Relaxed structures from a DFT study of Co(acac) adsorbed on Si-terminated CoSi2(111)

They can include metastable forms and reference structures, such as a clean host or a free molecule. Learned potentials proposed many of the starting structures, and made any amorphous part.

A slab (C5Co37H7O2Si72), relaxed in rev-vdW-DF2 with the first 54 atoms held:
123
Lattice="11.3475 0 0 -5.6737 9.8272 0 0 0 30" pbc="T T F"
Si 0 2.184 6
Si 3.783 2.184 6
Si 7.565 2.184 6
Si -1.891 5.46 6
Si 1.891 5.46 6
Si 5.674 5.46 6
Si -3.782 8.735 6
Si 0 8.735 6
Si 3.783 8.735 6
Co 1.891 1.092 6.772
Co 5.674 1.092 6.772
Co 9.456 1.092 6.772
Co 0 4.368 6.772
Co 3.783 4.368 6.772
Co 7.565 4.368 6.772
Co -1.891 7.643 6.772
Co 1.891 7.643 6.772
Co 5.674 7.643 6.772
Si 0 0 7.544
Si 3.783 0 7.544
Si 7.565 0 7.544
Si -1.891 3.276 7.544
Si 1.891 3.276 7.544
Si 5.674 3.276 7.544
Si -3.783 6.552 7.544
Si 0 6.552 7.544
Si 3.783 6.552 7.544
Si 1.891 1.092 9.088
Si 5.674 1.092 9.088
Si 9.456 1.092 9.088
Si 0 4.368 9.088
Si 3.783 4.368 9.088
Si 7.565 4.368 9.088
Si -1.891 7.643 9.088
Si 1.891 7.643 9.088
Si 5.674 7.643 9.088
Co 0 0 9.861
Co 3.783 0 9.861
Co 7.565 0 9.861
Co -1.891 3.276 9.861
Co 1.891 3.276 9.861
Co 5.674 3.276 9.861
Co -3.783 6.552 9.861
Co 0 6.552 9.861
Co 3.783 6.552 9.861
Si 0 2.184 10.633
Si 3.783 2.184 10.633
Si 7.565 2.184 10.633
Si -1.891 5.46 10.633
Si 1.891 5.46 10.633
Si 5.674 5.46 10.633
Si -3.782 8.735 10.633
Si 0 8.735 10.633
Si 3.783 8.735 10.633
Si -1.861 3.256 12.182
Si 1.921 3.26 12.191
Si 5.707 3.261 12.192
Si -3.758 6.537 12.182
Si 0.037 6.536 12.186
Si 3.814 6.534 12.195
Si -5.646 9.808 12.195
Si -1.86 9.807 12.196
Si 1.924 9.811 12.196
Co 0.025 2.167 12.939
Co 3.808 2.169 12.935
Co 7.595 2.171 12.943
Co -1.867 5.447 12.911
Co 1.919 5.445 12.944
Co 5.705 5.446 12.945
Co -3.76 8.715 12.946
Co 0.034 8.716 12.946
Co 3.808 8.717 12.948
Si 1.913 1.078 13.709
Si 5.695 1.079 13.706
Si 9.479 1.084 13.722
Si 0.021 4.35 13.703
Si 3.808 4.356 13.712
Si 7.591 4.353 13.713
Si -1.868 7.639 13.71
Si 1.912 7.626 13.734
Si 5.694 7.627 13.73
Si -1.853 5.469 15.158
Si 0.029 2.174 15.258
Si 3.811 2.171 15.257
Si 7.587 2.181 15.264
Si 1.918 5.442 15.256
Si 5.72 5.442 15.259
Si -3.746 8.714 15.265
Si 0.013 8.722 15.267
Si 3.804 8.713 15.257
Co 1.916 1.081 16.008
Co 5.7 1.083 16.006
Co 9.478 1.071 16.032
Co -0.015 4.36 16.006
Co 3.816 4.359 16.014
Co 7.659 4.374 16.022
Co -1.867 7.598 16.018
Co 5.697 7.63 16.048
Co 1.913 7.634 16.055
Si 7.584 0 16.699
Si 1.902 3.273 16.688
Si 5.721 3.276 16.678
Si 0.058 6.539 16.719
Si 3.801 6.538 16.695
Si -5.65 9.82 16.679
Si -1.87 9.812 16.678
Si 9.481 3.186 16.801
Si 7.53 6.562 16.791
Co -1.909 5.512 17.559
O -1.899 3.744 18.558
H -0.114 1.751 19.131
O -1.526 6.455 19.204
C -1.166 3.522 19.649
H 9.641 1.46 19.837
C -0.814 2.099 19.912
C -1.061 5.945 20.264
C -0.797 4.555 20.476
H -0.343 1.977 20.893
H -1.213 7.866 21.201
H 0.387 7.093 21.326
H -0.278 4.287 21.395
C -0.7 6.911 21.361
H -0.939 6.508 22.354

A slab (C5Co37H7O2Si72, net moment 0.9 μB), relaxed in rev-vdW-DF2 with the first 54 atoms held:
123
Lattice="11.3475 0 0 -5.6737 9.8272 0 0 0 30" pbc="T T F"
Si 0 2.184 6
Si 3.783 2.184 6
Si 7.565 2.184 6
Si -1.891 5.46 6
Si 1.891 5.46 6
Si 5.674 5.46 6
Si -3.782 8.735 6
Si 0 8.735 6
Si 3.783 8.735 6
Co 1.891 1.092 6.772
Co 5.674 1.092 6.772
Co 9.456 1.092 6.772
Co 0 4.368 6.772
Co 3.783 4.368 6.772
Co 7.565 4.368 6.772
Co -1.891 7.643 6.772
Co 1.891 7.643 6.772
Co 5.674 7.643 6.772
Si 0 0 7.544
Si 3.783 0 7.544
Si 7.565 0 7.544
Si -1.891 3.276 7.544
Si 1.891 3.276 7.544
Si 5.674 3.276 7.544
Si -3.783 6.552 7.544
Si 0 6.552 7.544
Si 3.783 6.552 7.544
Si 1.891 1.092 9.088
Si 5.674 1.092 9.088
Si 9.456 1.092 9.088
Si 0 4.368 9.088
Si 3.783 4.368 9.088
Si 7.565 4.368 9.088
Si -1.891 7.643 9.088
Si 1.891 7.643 9.088
Si 5.674 7.643 9.088
Co 0 0 9.861
Co 3.783 0 9.861
Co 7.565 0 9.861
Co -1.891 3.276 9.861
Co 1.891 3.276 9.861
Co 5.674 3.276 9.861
Co -3.783 6.552 9.861
Co 0 6.552 9.861
Co 3.783 6.552 9.861
Si 0 2.184 10.633
Si 3.783 2.184 10.633
Si 7.565 2.184 10.633
Si -1.891 5.46 10.633
Si 1.891 5.46 10.633
Si 5.674 5.46 10.633
Si -3.782 8.735 10.633
Si 0 8.735 10.633
Si 3.783 8.735 10.633
Si -1.856 3.258 12.197
Si 1.919 3.256 12.193
Si 5.702 3.254 12.195
Si -3.749 6.532 12.184
Si 0.029 6.531 12.194
Si 3.812 6.532 12.193
Si -5.646 9.812 12.182
Si -1.863 9.809 12.176
Si 1.917 9.807 12.194
Co 3.802 2.163 12.941
Co 7.594 2.166 12.949
Co -1.866 5.448 12.945
Co 1.913 5.442 12.931
Co 5.706 5.44 12.939
Co -3.758 8.72 12.928
Co 0.018 8.715 12.944
Co 3.808 8.725 12.942
Co 0.031 2.16 12.952
Si 1.919 1.087 13.74
Si 5.686 1.072 13.688
Si 9.484 1.079 13.725
Si 0.018 4.35 13.718
Si 3.803 4.352 13.701
Si 7.592 4.356 13.715
Si -1.86 7.627 13.737
Si 1.91 7.631 13.706
Si 5.684 7.623 13.711
Si -3.764 8.715 15.145
Si 1.92 5.445 15.248
Si 0.067 2.151 15.272
Si 3.797 2.162 15.268
Si 7.603 2.167 15.259
Si -1.857 5.477 15.265
Si 5.705 5.46 15.254
Si 0.009 8.713 15.276
Si 3.821 8.714 15.257
Co 5.683 1.07 15.971
Co 9.498 1.081 16.041
Co 0.027 4.347 16.017
Co 3.813 4.356 15.997
Co 7.607 4.362 16.027
Co 1.92 7.633 16.002
Co 5.711 7.631 16.02
Co 1.963 1.045 16.072
Co -1.88 7.666 16.067
Si 5.708 3.271 16.623
Si -1.864 3.266 16.681
Si 1.924 3.261 16.69
Si 0.022 6.543 16.683
Si 3.806 6.539 16.671
Si 1.918 9.821 16.657
Si 11.318 0.004 16.794
Si 7.576 6.472 16.816
Si -1.808 9.818 17.05
Co -3.814 8.687 17.422
O 4.429 0.229 18.693
H 5.244 2.739 19.234
O -3.834 8.831 19.311
C 4.031 1.04 19.663
C 5.056 2.046 20.075
C -3.837 9.747 20.187
C 2.816 0.947 20.311
H 6.012 1.539 20.273
H 11.13 0.217 20.642
H 4.747 2.623 20.954
H 2.651 1.666 21.113
C -4.979 9.709 21.167
H 6.191 8.673 21.486
H 0.857 0.525 22.039

A slab (C5Co37H7O2Si72), relaxed in rev-vdW-DF2 with the first 54 atoms held:
123
Lattice="11.3475 0 0 -5.6737 9.8272 0 0 0 30" pbc="T T F"
Si 0 2.184 6
Si 3.783 2.184 6
Si 7.565 2.184 6
Si -1.891 5.46 6
Si 1.891 5.46 6
Si 5.674 5.46 6
Si -3.782 8.735 6
Si 0 8.735 6
Si 3.783 8.735 6
Co 1.891 1.092 6.772
Co 5.674 1.092 6.772
Co 9.456 1.092 6.772
Co 0 4.368 6.772
Co 3.783 4.368 6.772
Co 7.565 4.368 6.772
Co -1.891 7.643 6.772
Co 1.891 7.643 6.772
Co 5.674 7.643 6.772
Si 0 0 7.544
Si 3.783 0 7.544
Si 7.565 0 7.544
Si -1.891 3.276 7.544
Si 1.891 3.276 7.544
Si 5.674 3.276 7.544
Si -3.783 6.552 7.544
Si 0 6.552 7.544
Si 3.783 6.552 7.544
Si 1.891 1.092 9.088
Si 5.674 1.092 9.088
Si 9.456 1.092 9.088
Si 0 4.368 9.088
Si 3.783 4.368 9.088
Si 7.565 4.368 9.088
Si -1.891 7.643 9.088
Si 1.891 7.643 9.088
Si 5.674 7.643 9.088
Co 0 0 9.861
Co 3.783 0 9.861
Co 7.565 0 9.861
Co -1.891 3.276 9.861
Co 1.891 3.276 9.861
Co 5.674 3.276 9.861
Co -3.783 6.552 9.861
Co 0 6.552 9.861
Co 3.783 6.552 9.861
Si 0 2.184 10.633
Si 3.783 2.184 10.633
Si 7.565 2.184 10.633
Si -1.891 5.46 10.633
Si 1.891 5.46 10.633
Si 5.674 5.46 10.633
Si -3.782 8.735 10.633
Si 0 8.735 10.633
Si 3.783 8.735 10.633
Si -1.86 3.255 12.193
Si 1.925 3.252 12.189
Si 5.703 3.256 12.192
Si -3.759 6.535 12.193
Si 0.027 6.535 12.187
Si 3.808 6.531 12.179
Si -5.648 9.802 12.194
Si -1.847 9.812 12.195
Si 1.921 9.805 12.192
Co 0.032 2.157 12.942
Co 3.813 2.172 12.945
Co 7.592 2.165 12.937
Co -1.87 5.448 12.937
Co 1.914 5.442 12.915
Co 5.692 5.439 12.945
Co -3.746 8.727 12.933
Co 0.038 8.711 12.953
Co 3.8 8.711 12.951
Si 1.92 1.083 13.725
Si 5.697 1.076 13.711
Si 9.477 1.073 13.706
Si 0.013 4.348 13.69
Si 3.805 4.36 13.726
Si 7.583 4.354 13.704
Si -1.865 7.633 13.716
Si 1.921 7.622 13.738
Si 5.697 7.629 13.679
Si -1.873 5.442 15.25
Si 1.89 5.423 15.173
Si -3.724 8.744 15.241
Si 0.02 2.174 15.262
Si 3.815 2.193 15.26
Si 7.593 2.167 15.259
Si 5.677 5.451 15.278
Si 0.059 8.702 15.271
Si 3.798 8.7 15.282
Co 5.733 7.656 15.947
Co 1.926 1.091 16.044
Co 5.699 1.073 16.009
Co 9.476 1.068 16.002
Co 0.03 4.359 15.984
Co 3.755 4.411 16.048
Co 7.58 4.355 16
Co -1.859 7.639 16.028
Co 1.956 7.537 16.068
Si 1.916 3.232 16.723
Si -1.876 3.262 16.672
Si 5.679 3.273 16.676
Si -3.76 6.546 16.664
Si -0.032 6.542 16.707
Si -5.648 9.819 16.67
Si -1.865 9.821 16.693
Si 1.913 9.792 16.684
Si 3.924 6.587 16.91
Co 1.788 5.4 17.651
O 4.227 6.708 18.591
C 3.253 5.854 19.111
O 0.974 4.372 19.237
H 4.563 4.161 19.272
C 1.988 6.464 19.377
H 1.892 7.552 19.378
H -1.322 5.629 19.482
C 0.826 5.625 19.52
C 3.829 4.704 19.883
H -0.59 7.228 19.87
C -0.498 6.141 19.998
H 3.054 4.014 20.231
H 4.363 5.126 20.753
H -0.58 5.912 21.074

A slab (C5Co37H7O2Si72, net moment 1 μB), relaxed in rev-vdW-DF2 with the first 54 atoms held:
123
Lattice="11.3475 0 0 -5.6737 9.8272 0 0 0 30" pbc="T T F"
Si 0 2.184 6
Si 3.783 2.184 6
Si 7.565 2.184 6
Si -1.891 5.46 6
Si 1.891 5.46 6
Si 5.674 5.46 6
Si -3.782 8.735 6
Si 0 8.735 6
Si 3.783 8.735 6
Co 1.891 1.092 6.772
Co 5.674 1.092 6.772
Co 9.456 1.092 6.772
Co 0 4.368 6.772
Co 3.783 4.368 6.772
Co 7.565 4.368 6.772
Co -1.891 7.643 6.772
Co 1.891 7.643 6.772
Co 5.674 7.643 6.772
Si 0 0 7.544
Si 3.783 0 7.544
Si 7.565 0 7.544
Si -1.891 3.276 7.544
Si 1.891 3.276 7.544
Si 5.674 3.276 7.544
Si -3.783 6.552 7.544
Si 0 6.552 7.544
Si 3.783 6.552 7.544
Si 1.891 1.092 9.088
Si 5.674 1.092 9.088
Si 9.456 1.092 9.088
Si 0 4.368 9.088
Si 3.783 4.368 9.088
Si 7.565 4.368 9.088
Si -1.891 7.643 9.088
Si 1.891 7.643 9.088
Si 5.674 7.643 9.088
Co 0 0 9.861
Co 3.783 0 9.861
Co 7.565 0 9.861
Co -1.891 3.276 9.861
Co 1.891 3.276 9.861
Co 5.674 3.276 9.861
Co -3.783 6.552 9.861
Co 0 6.552 9.861
Co 3.783 6.552 9.861
Si 0 2.184 10.633
Si 3.783 2.184 10.633
Si 7.565 2.184 10.633
Si -1.891 5.46 10.633
Si 1.891 5.46 10.633
Si 5.674 5.46 10.633
Si -3.782 8.735 10.633
Si 0 8.735 10.633
Si 3.783 8.735 10.633
Si -1.859 3.26 12.193
Si 1.924 3.265 12.196
Si 5.703 3.261 12.194
Si -3.748 6.539 12.194
Si 0.034 6.537 12.193
Si 3.815 6.537 12.176
Si -5.64 9.81 12.184
Si -1.862 9.806 12.196
Si 1.918 9.809 12.182
Co 0.034 2.167 12.941
Co 3.81 2.167 12.948
Co 7.588 2.165 12.941
Co -1.862 5.449 12.931
Co 1.922 5.455 12.947
Co 5.704 5.453 12.938
Co -3.763 8.72 12.949
Co 0.033 8.721 12.947
Co 3.809 8.722 12.927
Si 1.913 1.075 13.721
Si 5.697 1.074 13.72
Si 9.481 1.093 13.711
Si 0.026 4.359 13.705
Si 3.808 4.366 13.688
Si 7.587 4.358 13.704
Si -1.868 7.636 13.718
Si 1.908 7.626 13.738
Si 5.701 7.622 13.738
Si 3.808 8.731 15.145
Si -1.859 5.443 15.248
Si 0.019 2.163 15.257
Si 3.81 2.159 15.259
Si 7.607 2.158 15.255
Si 1.926 5.464 15.28
Si 5.705 5.459 15.264
Si -3.787 8.693 15.27
Si 0.054 8.7 15.266
Co 1.918 1.061 16.035
Co 5.704 1.061 16.033
Co 9.486 1.066 16.021
Co 0.033 4.349 16.002
Co 7.596 4.349 15.998
Co 3.819 4.369 15.97
Co -1.865 7.632 16.017
Co 1.957 7.624 16.067
Co 5.651 7.607 16.07
Si 5.704 3.249 16.629
Si -1.864 3.262 16.672
Si 1.921 3.257 16.652
Si -3.764 6.534 16.69
Si 0.029 6.536 16.683
Si -1.864 9.808 16.682
Si 0.068 0.026 16.785
Si 7.539 0.029 16.821
Si 3.765 6.482 17.039
Co 3.8 8.786 17.423
O 3.653 5.87 18.68
H 5.238 3.789 19.252
O 4.01 8.697 19.304
C 4.547 5.764 19.65
C 4.8 4.36 20.091
C 4.85 8.217 20.125
H 3.842 3.871 20.326
C 5.164 6.836 20.265
H -5.09 9.78 20.404
H 5.47 4.306 20.956
H 5.88 6.587 21.048
C 5.535 9.215 21.019
H 10.474 0.114 21.395
H 6.07 8.749 21.854

A slab (C5Co37H7O2Si72), relaxed in rev-vdW-DF2 with the first 54 atoms held:
123
Lattice="11.3475 0 0 -5.6737 9.8272 0 0 0 30" pbc="T T F"
Si 0 2.184 6
Si 3.783 2.184 6
Si 7.565 2.184 6
Si -1.891 5.46 6
Si 1.891 5.46 6
Si 5.674 5.46 6
Si -3.782 8.735 6
Si 0 8.735 6
Si 3.783 8.735 6
Co 1.891 1.092 6.772
Co 5.674 1.092 6.772
Co 9.456 1.092 6.772
Co 0 4.368 6.772
Co 3.783 4.368 6.772
Co 7.565 4.368 6.772
Co -1.891 7.643 6.772
Co 1.891 7.643 6.772
Co 5.674 7.643 6.772
Si 0 0 7.544
Si 3.783 0 7.544
Si 7.565 0 7.544
Si -1.891 3.276 7.544
Si 1.891 3.276 7.544
Si 5.674 3.276 7.544
Si -3.783 6.552 7.544
Si 0 6.552 7.544
Si 3.783 6.552 7.544
Si 1.891 1.092 9.088
Si 5.674 1.092 9.088
Si 9.456 1.092 9.088
Si 0 4.368 9.088
Si 3.783 4.368 9.088
Si 7.565 4.368 9.088
Si -1.891 7.643 9.088
Si 1.891 7.643 9.088
Si 5.674 7.643 9.088
Co 0 0 9.861
Co 3.783 0 9.861
Co 7.565 0 9.861
Co -1.891 3.276 9.861
Co 1.891 3.276 9.861
Co 5.674 3.276 9.861
Co -3.783 6.552 9.861
Co 0 6.552 9.861
Co 3.783 6.552 9.861
Si 0 2.184 10.633
Si 3.783 2.184 10.633
Si 7.565 2.184 10.633
Si -1.891 5.46 10.633
Si 1.891 5.46 10.633
Si 5.674 5.46 10.633
Si -3.782 8.735 10.633
Si 0 8.735 10.633
Si 3.783 8.735 10.633
Si -1.862 3.256 12.182
Si 1.92 3.261 12.191
Si 5.706 3.261 12.192
Si -3.759 6.537 12.182
Si 0.036 6.536 12.186
Si 3.814 6.534 12.195
Si -5.646 9.808 12.195
Si -1.86 9.807 12.196
Si 1.924 9.812 12.196
Co 0.024 2.168 12.94
Co 3.808 2.169 12.935
Co 7.595 2.171 12.943
Co -1.867 5.447 12.911
Co 1.919 5.446 12.944
Co 5.704 5.447 12.945
Co -3.761 8.715 12.946
Co 0.034 8.717 12.946
Co 3.808 8.718 12.948
Si 1.913 1.078 13.709
Si 5.695 1.08 13.706
Si 9.479 1.084 13.722
Si 0.021 4.351 13.704
Si 3.807 4.356 13.712
Si 7.591 4.353 13.713
Si -1.868 7.639 13.71
Si 1.912 7.627 13.734
Si 5.694 7.628 13.73
Si -1.854 5.47 15.158
Si 0.028 2.175 15.258
Si 3.81 2.171 15.257
Si 7.586 2.181 15.263
Si 1.916 5.442 15.257
Si 5.718 5.443 15.258
Si -3.747 8.715 15.265
Si 0.012 8.722 15.267
Si 3.803 8.713 15.257
Co 1.915 1.082 16.008
Co 5.699 1.084 16.006
Co 9.478 1.072 16.033
Co -0.017 4.361 16.007
Co 3.816 4.36 16.014
Co 7.658 4.374 16.021
Co -1.867 7.599 16.018
Co 5.696 7.63 16.047
Co 1.912 7.634 16.055
Si 7.583 0.001 16.699
Si 1.901 3.274 16.688
Si 5.72 3.277 16.678
Si 0.058 6.54 16.723
Si 3.8 6.539 16.694
Si -5.65 9.82 16.679
Si -1.871 9.813 16.678
Si 9.481 3.186 16.802
Si 7.529 6.562 16.788
Co -1.91 5.515 17.559
O -1.899 3.747 18.557
H -0.079 1.785 19.131
O -1.56 6.462 19.208
C -1.168 3.532 19.652
H 9.677 1.459 19.825
C -0.791 2.115 19.909
C -1.113 5.954 20.277
C -0.826 4.567 20.486
H -0.323 1.996 20.893
H -1.152 7.92 21.128
H -0.311 4.306 21.41
C -0.818 6.913 21.399
H 0.268 6.933 21.586
H -1.304 6.59 22.331
